Relaxed structures: P21/m Zn3Mo2O9(001) on R-3c TeO3(11-20)

2 cells of Zn3Mo2O9(001) on 3 of TeO3(11-20), with [010] along [2-201]; the film is strained by +4.5% and −3.6% in the plane and −0.5% along its normal. The learned potential PET-MAD placed the film on the substrate, for up to three pairs of terminations. DFT then relaxed up to 6 Å on each side of the interface, with the rest of the substrate held and the rest of the film rigid, and the same atoms of each slab alone.

The interface (24 Mo, 252 O, 48 Te and 36 Zn atoms), relaxed in r2SCAN+rVV10:
360
Lattice="0.579 7.096 0 -15.5434 0 0 0 0 56" pbc="T T F"
O -13.525 4.257 6.94
O -8.344 4.257 6.94
O -3.162 4.257 6.94
O -11.493 6.38 6.952
O -6.312 6.38 6.952
O -1.131 6.38 6.952
O -12.811 1.771 7.675
O -7.629 1.771 7.675
O -2.448 1.771 7.675
Te -12.735 3.589 8.398
Te -7.554 3.589 8.398
Te -2.372 3.589 8.398
Te -12.303 7.051 8.398
Te -7.122 7.051 8.398
Te -1.941 7.051 8.398
O -14.628 0.445 9.103
O -9.447 0.445 9.103
O -4.266 0.445 9.103
O -10.988 3.103 9.101
O -5.807 3.103 9.101
O -0.626 3.103 9.101
O -12.525 5.32 9.285
O -7.343 5.32 9.285
O -2.162 5.32 9.285
O -11.943 0.578 9.94
O -6.762 0.578 9.94
O -1.581 0.578 9.94
O -13.673 2.97 9.941
O -8.492 2.97 9.941
O -3.311 2.97 9.941
O -9.933 5.321 10.06
O -4.752 5.321 10.06
O 0.429 5.321 10.06
Te -10.101 3.556 10.796
Te -4.92 3.556 10.796
Te 0.261 3.556 10.796
Te -14.938 7.085 10.794
Te -9.757 7.085 10.794
Te -4.576 7.085 10.794
O -10.219 1.774 11.497
O -5.038 1.774 11.497
O 0.143 1.774 11.497
O -11.737 4.053 11.648
O -6.556 4.053 11.648
O -1.375 4.053 11.648
O -13.303 6.593 11.649
O -8.121 6.593 11.649
O -2.94 6.593 11.649
O -14.304 4.075 12.373
O -9.123 4.075 12.373
O -3.942 4.075 12.373
O -10.732 6.572 12.376
O -5.55 6.572 12.376
O -0.369 6.572 12.376
O -12.807 1.774 12.54
O -7.626 1.774 12.54
O -2.445 1.774 12.54
Te -12.953 0 13.265
Te -7.772 0 13.265
Te -2.591 0 13.265
Te -12.663 3.548 13.265
Te -7.482 3.548 13.265
Te -2.301 3.548 13.265
O -12.519 5.322 13.952
O -7.337 5.322 13.952
O -2.156 5.322 13.952
O -14.572 0.499 14.143
O -9.39 0.499 14.143
O -4.209 0.499 14.143
O -11.045 3.049 14.143
O -5.863 3.049 14.143
O -0.682 3.049 14.143
O -11.981 0.499 14.829
O -6.8 0.499 14.829
O -1.619 0.499 14.829
O -13.635 3.049 14.829
O -8.454 3.049 14.829
O -3.273 3.049 14.829
O -9.928 5.322 15.02
O -4.747 5.322 15.02
O 0.434 5.322 15.02
Te -10.362 0 15.707
Te -5.181 0 15.707
Te 0 0 15.707
Te -10.073 3.548 15.707
Te -4.892 3.548 15.707
Te 0.29 3.548 15.707
O -10.217 1.774 16.393
O -5.036 1.774 16.393
O 0.145 1.774 16.393
O -11.692 4.047 16.584
O -6.51 4.047 16.584
O -1.329 4.047 16.584
O -13.346 6.597 16.584
O -8.165 6.597 16.584
O -2.983 6.597 16.584
O -14.282 4.047 17.271
O -9.101 4.047 17.271
O -3.92 4.047 17.271
O -10.755 6.597 17.271
O -5.574 6.597 17.271
O -0.393 6.597 17.271
O -12.808 1.774 17.462
O -7.627 1.774 17.462
O -2.446 1.774 17.462
Te -12.953 0 18.148
Te -7.772 0 18.148
Te -2.591 0 18.148
Te -12.663 3.548 18.148
Te -7.482 3.548 18.148
Te -2.301 3.548 18.148
O -12.519 5.322 18.835
O -7.337 5.322 18.835
O -2.156 5.322 18.835
O -14.572 0.499 19.026
O -9.39 0.499 19.026
O -4.209 0.499 19.026
O -11.045 3.049 19.026
O -5.863 3.049 19.026
O -0.682 3.049 19.026
O -11.981 0.499 19.712
O -6.8 0.499 19.712
O -1.619 0.499 19.712
O -13.635 3.049 19.712
O -8.454 3.049 19.712
O -3.273 3.049 19.712
O -9.928 5.322 19.903
O -4.747 5.322 19.903
O 0.434 5.322 19.903
Te -10.362 0 20.59
Te -5.181 0 20.59
Te 0 0 20.59
Te -10.073 3.548 20.59
Te -4.892 3.548 20.59
Te 0.29 3.548 20.59
O -10.22 1.776 21.289
O -5.019 1.768 21.285
O 0.128 1.779 21.284
O -11.715 4.049 21.438
O -6.501 4.038 21.509
O -1.33 4.064 21.465
O -13.357 6.599 21.507
O -8.155 6.599 21.467
O -2.974 6.576 21.454
O -9.123 4.087 22.138
O -10.732 6.575 22.146
O -3.913 4.013 22.199
O -14.3 4.056 22.166
O -5.562 6.594 22.163
O -0.384 6.621 22.198
O -12.857 1.771 22.333
O -7.614 1.773 22.345
O -2.433 1.774 22.384
Te -12.667 3.55 23.02
Te -7.189 7.092 23.046
Te -2.045 7.088 23.035
Te -12.895 0.002 23.058
Te -7.554 3.545 23.057
Te -2.248 3.553 23.054
O -12.492 5.322 23.728
O -7.341 5.313 23.737
O -11.042 3.056 23.848
O -2.136 5.324 23.756
O -4.23 0.481 23.913
O -0.639 3.059 23.944
O -14.492 0.514 24.023
O -9.353 0.505 23.952
O -5.964 2.999 24.005
O -11.904 0.53 24.569
O -6.83 0.46 24.642
O -13.582 3.052 24.631
O -8.539 3.057 24.59
O -1.715 0.472 24.685
O -3.18 3.075 24.685
O -4.793 5.283 24.702
O -14.993 5.332 24.764
O -9.901 5.352 24.796
Te -0.073 0.01 25.449
Te -4.853 3.523 25.417
Te -15.168 3.573 25.541
Te -10.227 3.594 25.499
Te -4.629 7.036 25.507
Te -9.687 7.093 25.561
O -4.958 1.779 26.119
O -15.389 1.745 26.156
O -10.266 1.8 26.215
O -11.694 4.022 26.499
O -1.239 3.999 26.463
O -3.087 6.599 26.537
O -11.123 6.694 26.829
O -8.372 6.697 26.788
O -8.884 3.961 26.868
O -5.138 4.13 27.105
O 0.495 6.518 27.168
O -5.473 6.841 27.163
O -14.428 3.795 27.269
Zn -12.627 3.591 28.302
Mo -0.911 3.647 28.34
Mo -3.778 6.981 28.375
Mo -11.516 7.068 28.54
Mo -8.956 3.534 28.623
O -2.628 3.482 28.627
O -12.997 1.481 28.656
Zn -8.031 7.06 28.721
O -2.659 0.081 28.822
Zn -4.551 3.413 28.84
Zn -0.743 0.093 28.912
O -8.091 2.014 28.931
O -5.022 1.407 29.02
O -0.296 2.134 29.025
O -10.641 3.398 28.982
O -12.508 5.711 29.042
O -0.356 4.963 29.33
O -4.359 5.653 29.333
O -10.572 0.09 29.389
O -8.148 4.898 29.376
O -13.363 3.517 30.322
O -5.634 3.51 30.449
O -6.913 7.062 30.416
O -15.188 0.021 30.521
Zn -6.526 1.702 30.471
Zn -14.283 1.805 30.486
Zn -13.999 5.294 30.552
Zn -6.22 5.309 30.566
O -2.491 3.592 31.65
O -10.254 3.664 31.662
O -12.669 1.413 31.881
O -4.967 1.407 31.948
Zn -12.189 3.495 31.902
Zn -4.421 3.487 31.983
O -12.339 5.662 31.996
O -7.93 2.059 32.083
O -0.104 2.083 32.145
O 0.096 4.935 32.132
O -4.596 5.654 32.059
Zn -0.615 0.005 32.222
O -7.655 4.925 32.165
Zn -7.817 7.083 32.185
O -1.974 6.975 32.343
O -9.742 6.939 32.425
Mo -8.745 3.58 32.55
Mo -0.973 3.58 32.55
Mo -11.475 7.045 32.694
Mo -3.703 7.045 32.694
O -12.33 3.513 33.902
O -4.558 3.513 33.902
O -14.947 7.004 34.066
O -7.175 7.004 34.066
O -9.118 3.604 34.27
O -1.346 3.604 34.27
O -12.318 0.005 34.431
O -4.546 0.005 34.431
Mo -12.59 3.567 35.64
Mo -4.818 3.567 35.64
Mo -7.548 7.029 35.785
Mo 0.224 7.029 35.785
O -14.326 3.567 35.922
O -6.555 3.567 35.922
Zn -8.488 3.52 36.111
Zn -0.716 3.52 36.111
O -8.997 1.415 36.2
O -1.225 1.415 36.2
O -8.581 5.654 36.259
O -0.809 5.654 36.259
Zn -12.466 0.015 36.359
Zn -4.694 0.015 36.359
O -11.953 2.118 36.432
O -4.182 2.118 36.432
O -11.758 4.964 36.367
O -3.986 4.964 36.367
O -13.814 7.079 36.7
O -6.042 7.079 36.7
O -9.444 3.512 37.808
O -1.672 3.512 37.808
O -11.284 0.004 37.909
O -3.512 0.004 37.909
Zn -10.362 1.758 37.861
Zn -2.59 1.758 37.861
Zn -10.071 5.308 37.858
Zn -2.3 5.308 37.858
O -14.103 3.536 39.02
O -6.332 3.536 39.02
O -8.77 1.399 39.285
O -0.999 1.399 39.285
O -8.39 5.651 39.349
O -0.619 5.651 39.349
Zn -8.258 3.499 39.358
Zn -0.486 3.499 39.358
O -11.726 2.096 39.52
O -3.954 2.096 39.52
O -11.567 4.954 39.459
O -3.796 4.954 39.459
Zn -11.658 7.09 39.609
Zn -3.886 7.09 39.609
O -13.591 7.037 39.797
O -5.819 7.037 39.797
Mo -12.597 3.58 39.934
Mo -4.825 3.58 39.934
Mo -7.555 7.045 40.077
Mo 0.216 7.045 40.077
O -8.41 3.513 41.285
O -0.638 3.513 41.285
O -11.028 7.004 41.449
O -3.256 7.004 41.449
O -12.97 3.604 41.654
O -5.199 3.604 41.654
O -8.398 0.005 41.814
O -0.627 0.005 41.814
Mo -8.671 3.567 43.023
Mo -0.899 3.567 43.023
Mo -11.4 7.029 43.169
Mo -3.629 7.029 43.169
O -10.407 3.567 43.305
O -2.635 3.567 43.305
Zn -12.352 3.532 43.457
Zn -4.58 3.532 43.457
O -12.863 1.415 43.559
O -5.091 1.415 43.559
O -12.42 5.661 43.647
O -4.648 5.661 43.647
Zn -8.529 -0.001 43.732
Zn -0.757 -0.001 43.732
O -8.005 2.119 43.812
O -0.233 2.119 43.812
O -7.878 4.969 43.751
O -0.107 4.969 43.751
O -9.889 7.064 44.091
O -2.117 7.064 44.091
O -13.298 3.506 45.147
O -5.526 3.506 45.147
Zn -14.187 1.747 45.294
Zn -6.415 1.747 45.294
O -14.54 7.094 45.281
O -6.768 7.094 45.281
Zn -13.845 5.319 45.409
Zn -6.074 5.319 45.409
Zn -11.85 3.415 46.402
Zn -4.078 3.415 46.402
O -9.991 3.522 46.453
O -2.219 3.522 46.453
O -12.456 1.447 46.628
O -4.684 1.447 46.628
O -12.115 5.522 46.698
O -4.343 5.522 46.698
Zn -8.449 0.044 46.855
Zn -0.677 0.044 46.855
O -7.479 5.022 46.979
O 0.293 5.022 46.979
O -7.666 1.972 47.062
O 0.106 1.972 47.062
Mo -8.483 3.565 47.409
Mo -0.711 3.565 47.409
Mo -11.385 7.005 47.467
O -9.598 6.965 47.536
Mo -3.613 7.005 47.467
O -1.826 6.965 47.536
O -8.895 3.637 49.038
O -1.123 3.637 49.038
O -11.982 7.086 49.039
O -4.21 7.086 49.039

The strained slab of P21/m Zn3Mo2O9(001) alone (24 Mo, 108 O and 36 Zn atoms), relaxed in r2SCAN+rVV10:
168
Lattice="0.579 7.096 0 -15.5434 0 0 0 0 35.84" pbc="T T F"
O -8.189 3.528 6.746
O -0.417 3.528 6.746
O -11.261 6.985 6.733
O -3.489 6.985 6.732
Mo -8.769 3.612 8.324
Mo -0.997 3.612 8.324
O -10.555 3.659 8.258
O -2.783 3.659 8.258
Mo -11.667 7.056 8.363
Mo -3.895 7.056 8.363
O -13.065 1.551 8.717
O -5.293 1.551 8.717
O -12.675 5.607 8.803
O -4.903 5.607 8.803
Zn -12.289 3.487 8.92
Zn -4.517 3.487 8.92
O -8.031 5.089 9.092
O -0.26 5.089 9.092
O -8.268 2.084 9.173
O -0.496 2.084 9.173
O -10.157 7.094 9.318
O -2.385 7.093 9.318
Zn -8.88 0.11 9.399
Zn -1.108 0.11 9.399
Zn -14.081 5.295 10.385
Zn -6.309 5.295 10.385
Zn -14.304 1.774 10.492
Zn -6.532 1.774 10.492
O -13.377 3.526 10.502
O -5.605 3.526 10.502
O -15.197 0.014 10.636
O -7.425 0.014 10.636
O -10.248 3.562 11.681
O -2.476 3.562 11.681
O -12.706 1.407 11.967
O -4.934 1.407 11.967
Zn -12.188 3.528 12.049
Zn -4.416 3.528 12.049
O -12.285 5.657 12.035
O -4.514 5.657 12.035
O -7.702 4.94 12.134
O 0.07 4.94 12.134
O -7.855 2.099 12.226
O -0.083 2.099 12.226
Zn -7.785 7.084 12.331
Zn -0.014 7.084 12.331
O -9.727 7.007 12.465
O -1.956 7.006 12.465
Mo -8.74 3.585 12.612
Mo -0.968 3.585 12.612
Mo -11.47 7.05 12.756
Mo -3.698 7.05 12.756
O -12.325 3.518 13.964
O -4.553 3.518 13.964
O -14.942 7.009 14.128
O -7.171 7.009 14.128
O -9.113 3.609 14.332
O -1.341 3.609 14.332
O -12.313 0.01 14.493
O -4.541 0.01 14.493
Mo -12.585 3.572 15.702
Mo -4.813 3.572 15.702
Mo -7.543 7.034 15.847
Mo 0.229 7.034 15.847
O -14.321 3.572 15.984
O -6.55 3.572 15.984
Zn -8.483 3.526 16.173
Zn -0.711 3.526 16.173
O -8.992 1.42 16.262
O -1.22 1.42 16.262
O -8.576 5.66 16.321
O -0.804 5.66 16.321
Zn -12.461 0.02 16.421
Zn -4.689 0.02 16.421
O -11.753 4.969 16.429
O -3.981 4.969 16.429
O -11.949 2.123 16.494
O -4.177 2.123 16.494
O -13.809 7.084 16.762
O -6.038 7.084 16.762
Zn -10.357 1.763 17.923
Zn -2.586 1.763 17.923
O -9.439 3.517 17.87
O -1.667 3.517 17.87
Zn -10.066 5.313 17.92
Zn -2.295 5.313 17.92
O -11.279 0.009 17.971
O -3.507 0.009 17.971
O -14.099 3.541 19.081
O -6.327 3.541 19.081
O -8.766 1.404 19.347
O -0.994 1.404 19.347
Zn -8.253 3.504 19.419
Zn -0.482 3.504 19.419
O -8.385 5.656 19.41
O -0.614 5.656 19.41
O -11.563 4.959 19.52
O -3.791 4.959 19.52
O -11.721 2.101 19.582
O -3.949 2.101 19.582
Zn -12.232 0 19.671
Zn -4.46 0 19.671
O -13.586 7.042 19.859
O -5.814 7.042 19.859
Mo -12.592 3.585 19.995
Mo -4.821 3.585 19.995
Mo -7.551 7.05 20.139
Mo 0.221 7.05 20.139
O -8.405 3.518 21.347
O -0.634 3.518 21.347
O -11.023 7.009 21.511
O -3.251 7.009 21.511
O -12.965 3.609 21.715
O -5.194 3.609 21.715
O -8.394 0.01 21.876
O -0.622 0.01 21.876
Mo -8.666 3.572 23.085
Mo -0.894 3.572 23.085
Mo -11.396 7.034 23.231
Mo -3.624 7.034 23.231
O -10.402 3.572 23.367
O -2.63 3.572 23.367
Zn -12.347 3.537 23.519
Zn -4.575 3.537 23.519
O -12.858 1.42 23.621
O -5.086 1.42 23.621
O -12.415 5.666 23.708
O -4.643 5.666 23.708
Zn -8.524 0.004 23.794
Zn -0.752 0.004 23.794
O -7.874 4.974 23.813
O -0.102 4.974 23.813
O -8 2.125 23.874
O -0.229 2.125 23.874
O -9.884 7.069 24.153
O -2.113 7.069 24.153
O -13.293 3.511 25.209
O -5.521 3.511 25.209
O -15.114 0.003 25.343
O -7.342 0.003 25.343
Zn -14.182 1.752 25.356
Zn -6.411 1.752 25.356
Zn -13.841 5.324 25.471
Zn -6.069 5.324 25.471
Zn -11.845 3.42 26.464
Zn -4.073 3.42 26.464
O -9.986 3.527 26.515
O -2.215 3.527 26.515
O -12.451 1.452 26.69
O -4.679 1.452 26.69
O -12.11 5.527 26.759
O -4.339 5.527 26.759
Zn -8.444 0.049 26.917
Zn -0.672 0.049 26.917
O -7.474 5.027 27.041
O 0.297 5.027 27.041
O -7.661 1.977 27.124
O 0.111 1.977 27.124
Mo -8.478 3.57 27.471
Mo -0.706 3.57 27.471
Mo -11.38 7.01 27.529
Mo -3.608 7.01 27.529
O -9.593 6.971 27.597
O -1.821 6.971 27.597
O -8.89 3.642 29.099
O -1.119 3.642 29.099
O -11.977 7.091 29.101
O -4.205 7.091 29.101

The interface (24 Mo, 252 O, 48 Te and 36 Zn atoms), relaxed in r2SCAN+rVV10:
360
Lattice="0.579 7.096 0 -15.5434 0 0 0 0 56" pbc="T T F"
O -13.525 4.257 7.399
O -8.344 4.257 7.399
O -3.162 4.257 7.399
O -11.493 6.38 7.411
O -6.312 6.38 7.411
O -1.131 6.38 7.411
O -12.811 1.771 8.134
O -7.629 1.771 8.134
O -2.448 1.771 8.134
Te -12.735 3.589 8.857
Te -7.554 3.589 8.857
Te -2.372 3.589 8.857
Te -12.303 7.051 8.857
Te -7.122 7.051 8.857
Te -1.941 7.051 8.857
O -14.628 0.445 9.562
O -9.447 0.445 9.562
O -4.266 0.445 9.562
O -10.988 3.103 9.56
O -5.807 3.103 9.56
O -0.626 3.103 9.56
O -12.525 5.32 9.744
O -7.343 5.32 9.744
O -2.162 5.32 9.744
O -11.943 0.578 10.399
O -6.762 0.578 10.399
O -1.581 0.578 10.399
O -13.673 2.97 10.4
O -8.492 2.97 10.4
O -3.311 2.97 10.4
O -9.933 5.321 10.519
O -4.752 5.321 10.519
O 0.429 5.321 10.519
Te -10.101 3.556 11.255
Te -4.92 3.556 11.255
Te 0.261 3.556 11.255
Te -14.938 7.085 11.253
Te -9.757 7.085 11.253
Te -4.576 7.085 11.253
O -10.219 1.774 11.956
O -5.038 1.774 11.956
O 0.143 1.774 11.956
O -11.737 4.053 12.107
O -6.556 4.053 12.107
O -1.375 4.053 12.107
O -13.303 6.593 12.108
O -8.121 6.593 12.108
O -2.94 6.593 12.108
O -14.304 4.075 12.832
O -9.123 4.075 12.832
O -3.942 4.075 12.832
O -10.732 6.572 12.835
O -5.55 6.572 12.835
O -0.369 6.572 12.835
O -12.807 1.774 12.999
O -7.626 1.774 12.999
O -2.445 1.774 12.999
Te -12.953 0 13.724
Te -7.772 0 13.724
Te -2.591 0 13.724
Te -12.663 3.548 13.724
Te -7.482 3.548 13.724
Te -2.301 3.548 13.724
O -12.519 5.322 14.411
O -7.337 5.322 14.411
O -2.156 5.322 14.411
O -14.572 0.499 14.602
O -9.39 0.499 14.602
O -4.209 0.499 14.602
O -11.045 3.049 14.602
O -5.863 3.049 14.602
O -0.682 3.049 14.602
O -11.981 0.499 15.288
O -6.8 0.499 15.288
O -1.619 0.499 15.288
O -13.635 3.049 15.288
O -8.454 3.049 15.288
O -3.273 3.049 15.288
O -9.928 5.322 15.479
O -4.747 5.322 15.479
O 0.434 5.322 15.479
Te -10.362 0 16.166
Te -5.181 0 16.166
Te 0 0 16.166
Te -10.073 3.548 16.166
Te -4.892 3.548 16.166
Te 0.29 3.548 16.166
O -10.217 1.774 16.852
O -5.036 1.774 16.852
O 0.145 1.774 16.852
O -11.692 4.047 17.044
O -6.51 4.047 17.044
O -1.329 4.047 17.044
O -13.346 6.597 17.044
O -8.165 6.597 17.044
O -2.983 6.597 17.044
O -14.282 4.047 17.73
O -9.101 4.047 17.73
O -3.92 4.047 17.73
O -10.755 6.597 17.73
O -5.574 6.597 17.73
O -0.393 6.597 17.73
O -12.808 1.774 17.921
O -7.627 1.774 17.921
O -2.446 1.774 17.921
Te -12.953 0 18.607
Te -7.772 0 18.607
Te -2.591 0 18.607
Te -12.663 3.548 18.607
Te -7.482 3.548 18.607
Te -2.301 3.548 18.607
O -12.519 5.322 19.294
O -7.337 5.322 19.294
O -2.156 5.322 19.294
O -14.572 0.499 19.485
O -9.39 0.499 19.485
O -4.209 0.499 19.485
O -11.045 3.049 19.485
O -5.863 3.049 19.485
O -0.682 3.049 19.485
O -11.981 0.499 20.172
O -6.8 0.499 20.172
O -1.619 0.499 20.172
O -13.635 3.049 20.172
O -8.454 3.049 20.172
O -3.273 3.049 20.172
O -9.928 5.322 20.363
O -4.747 5.322 20.363
O 0.434 5.322 20.363
Te -10.362 0 21.049
Te -5.181 0 21.049
Te 0 0 21.049
Te -10.073 3.548 21.049
Te -4.892 3.548 21.049
Te 0.29 3.548 21.049
O -10.196 1.767 21.744
O -5.052 1.772 21.745
O 0.142 1.776 21.744
O -6.53 4.054 21.933
O -1.347 4.079 21.867
O -8.152 6.556 21.907
O -2.983 6.598 21.942
O -11.678 4.006 22.002
O -13.339 6.614 21.951
O -14.258 4.04 22.626
O -3.917 4.043 22.62
O -9.148 4.075 22.628
O -10.747 6.608 22.645
O -5.546 6.573 22.623
O -0.372 6.59 22.623
O -7.643 1.763 22.755
O -2.476 1.771 22.774
O -12.766 1.768 22.905
Te -2.247 3.548 23.448
Te -7.17 7.083 23.447
Te -2.564 0.004 23.51
Te -7.559 3.538 23.477
Te -12.388 7.086 23.546
Te -12.669 3.541 23.623
O -12.495 5.333 24.248
O -7.332 5.316 24.201
O -2.149 5.311 24.176
O -9.37 0.519 24.314
O -5.912 2.975 24.289
O -0.627 3.025 24.262
O -4.198 0.48 24.414
O -14.543 0.536 24.459
O -11.084 3.064 24.586
O -6.82 0.491 25.044
O -3.289 2.99 24.987
O -1.639 0.489 25.08
O -8.463 3.029 25.067
O -11.987 0.426 25.197
O -13.677 3.105 25.211
O -4.724 5.338 25.178
O -15.009 5.349 25.294
O -9.909 5.283 25.336
Te -4.902 3.542 25.73
Te -9.685 7.084 25.866
Te -15.532 0.019 26.042
Te -5.186 0.008 25.968
Te 0.126 3.595 25.98
Te -10.052 3.543 26.203
O -1.579 3.94 26.535
O -4.922 1.839 26.571
O -10.262 1.688 26.695
O 0.023 1.807 26.675
O -6.114 3.981 27.031
O -8.385 6.648 27.067
O -13.465 6.761 27.176
O -3.44 6.513 27.273
O -11.294 4.103 27.413
O -6.433 0.108 27.487
O -8.555 3.542 27.49
O -0.516 6.61 27.489
Zn -7.232 1.996 27.679
O -14.773 3.896 27.76
Zn -2.078 5.212 27.781
Zn -6.991 5.538 27.833
Zn -14.593 5.651 28.483
O -11.12 0.08 28.625
O -3.482 3.921 28.568
Zn -13.032 0.226 28.827
Zn -4.972 0.406 28.96
O -3.07 1.139 29.052
O -13.106 2.237 29.052
O -8.471 1.37 29.186
O -5.811 2.258 29.166
Zn -15.107 2.629 29.189
O -12.854 5.266 29.286
Zn -8.71 3.568 29.438
O -5.77 5.197 29.443
O -8.317 5.563 29.438
Mo -9.632 0.078 29.592
O -1.277 5.56 29.591
O -0.122 0.869 29.698
Mo -12.175 3.642 29.697
Mo -4.845 3.724 29.655
Mo -1.813 0.235 29.857
O -10.479 3.286 29.964
O -5.028 0.014 30.847
O -12.851 0.151 30.855
O -7.606 3.458 31.023
O 0.079 3.464 30.984
O -9.954 0.217 31.305
O -4.329 3.621 31.337
O -12.629 3.635 31.378
O -2.286 0.354 31.532
Mo -13.074 0.111 32.58
Mo -5.302 0.111 32.58
Mo -8.032 3.573 32.726
Mo -0.26 3.573 32.726
O -14.81 0.111 32.862
O -7.038 0.111 32.862
Zn -8.972 0.065 33.051
Zn -1.2 0.065 33.051
O -8.902 5.056 33.141
O -1.13 5.056 33.141
O -9.064 2.199 33.2
O -1.293 2.199 33.2
O -12.242 1.508 33.307
O -4.47 1.508 33.307
Zn -12.371 3.655 33.299
Zn -4.599 3.655 33.299
O -11.858 5.758 33.373
O -4.086 5.758 33.373
O -14.298 3.624 33.64
O -6.526 3.624 33.64
O -9.928 0.056 34.749
O -2.156 0.056 34.749
Zn -10.555 1.852 34.798
Zn -2.783 1.852 34.798
O -11.189 3.645 34.849
O -3.417 3.645 34.849
Zn -10.267 5.399 34.801
Zn -2.495 5.399 34.801
O -14.587 0.08 35.96
O -6.816 0.08 35.96
O -8.675 5.04 36.226
O -0.903 5.04 36.226
Zn -8.742 0.043 36.298
Zn -0.97 0.043 36.298
O -8.874 2.195 36.289
O -1.102 2.195 36.289
O -12.051 1.498 36.399
O -4.279 1.498 36.399
Zn -12.141 3.635 36.549
Zn -4.37 3.635 36.549
O -11.631 5.737 36.46
O -3.859 5.737 36.46
O -14.074 3.582 36.738
O -6.303 3.582 36.738
Mo -13.081 0.124 36.874
Mo -5.309 0.124 36.874
Mo -8.039 3.589 37.018
Mo -0.267 3.589 37.018
O -8.894 0.058 38.226
O -1.122 0.058 38.226
O -11.512 3.548 38.389
O -3.74 3.548 38.389
O -13.454 0.148 38.594
O -5.682 0.148 38.594
O -8.303 3.645 38.755
O -0.531 3.645 38.755
Mo -9.154 0.111 39.964
Mo -1.383 0.111 39.964
Mo -11.884 3.573 40.109
Mo -4.112 3.573 40.109
O -10.891 0.111 40.246
O -3.119 0.111 40.246
Zn -12.824 0.065 40.435
Zn -5.053 0.065 40.435
O -12.754 5.056 40.524
O -4.982 5.056 40.524
O -12.917 2.199 40.583
O -5.145 2.199 40.583
O -8.322 1.508 40.69
O -0.551 1.508 40.69
Zn -8.451 3.655 40.682
Zn -0.68 3.655 40.682
O -7.939 5.758 40.756
O -0.167 5.758 40.756
O -10.379 3.624 41.024
O -2.607 3.624 41.024
O -13.78 0.056 42.132
O -6.008 0.056 42.132
Zn -14.407 1.852 42.182
Zn -6.636 1.852 42.182
O -15.041 3.645 42.232
O -7.269 3.645 42.232
Zn -14.119 5.399 42.185
Zn -6.348 5.399 42.185
O -10.668 0.08 43.343
O -2.896 0.08 43.343
O -12.688 2.134 43.581
O -4.916 2.134 43.581
O -12.508 5.011 43.554
O -4.736 5.011 43.554
Zn -12.605 -0.001 43.71
Zn -4.834 -0.001 43.71
O -8.105 1.492 43.763
O -0.333 1.492 43.763
O -7.687 5.735 43.894
O 0.085 5.735 43.894
O -10.103 3.498 43.99
O -2.331 3.498 43.99
Zn -8.165 3.654 43.978
Zn -0.393 3.654 43.978
Mo -9.152 0.14 44.235
Mo -1.38 0.14 44.235
Mo -11.834 3.529 44.265
Mo -4.062 3.529 44.265
O -12.191 7.031 45.658
O -4.42 7.031 45.658
O -9.556 0.273 45.941
O -1.784 0.273 45.941
O -7.702 3.638 45.87
O 0.07 3.638 45.87
O -12.088 3.528 45.991
O -4.317 3.528 45.991
Mo -12.35 7.046 47.416
Mo -4.578 7.046 47.416
Mo -7.965 3.732 47.61
Mo -0.193 3.732 47.61
Zn -8.786 0.29 47.7
Zn -1.014 0.29 47.7
O -14.641 0.166 47.783
O -6.869 0.166 47.783
Zn -12.319 3.428 47.875
Zn -4.547 3.428 47.875
O -8.591 5.356 48.014
O -0.819 5.356 48.014
O -12.079 1.392 48.06
O -4.308 1.392 48.06
O -8.96 2.311 48.075
O -1.189 2.311 48.075
O -11.855 5.463 48.07
O -4.084 5.463 48.07
O -14.165 3.561 48.393
O -6.393 3.561 48.393
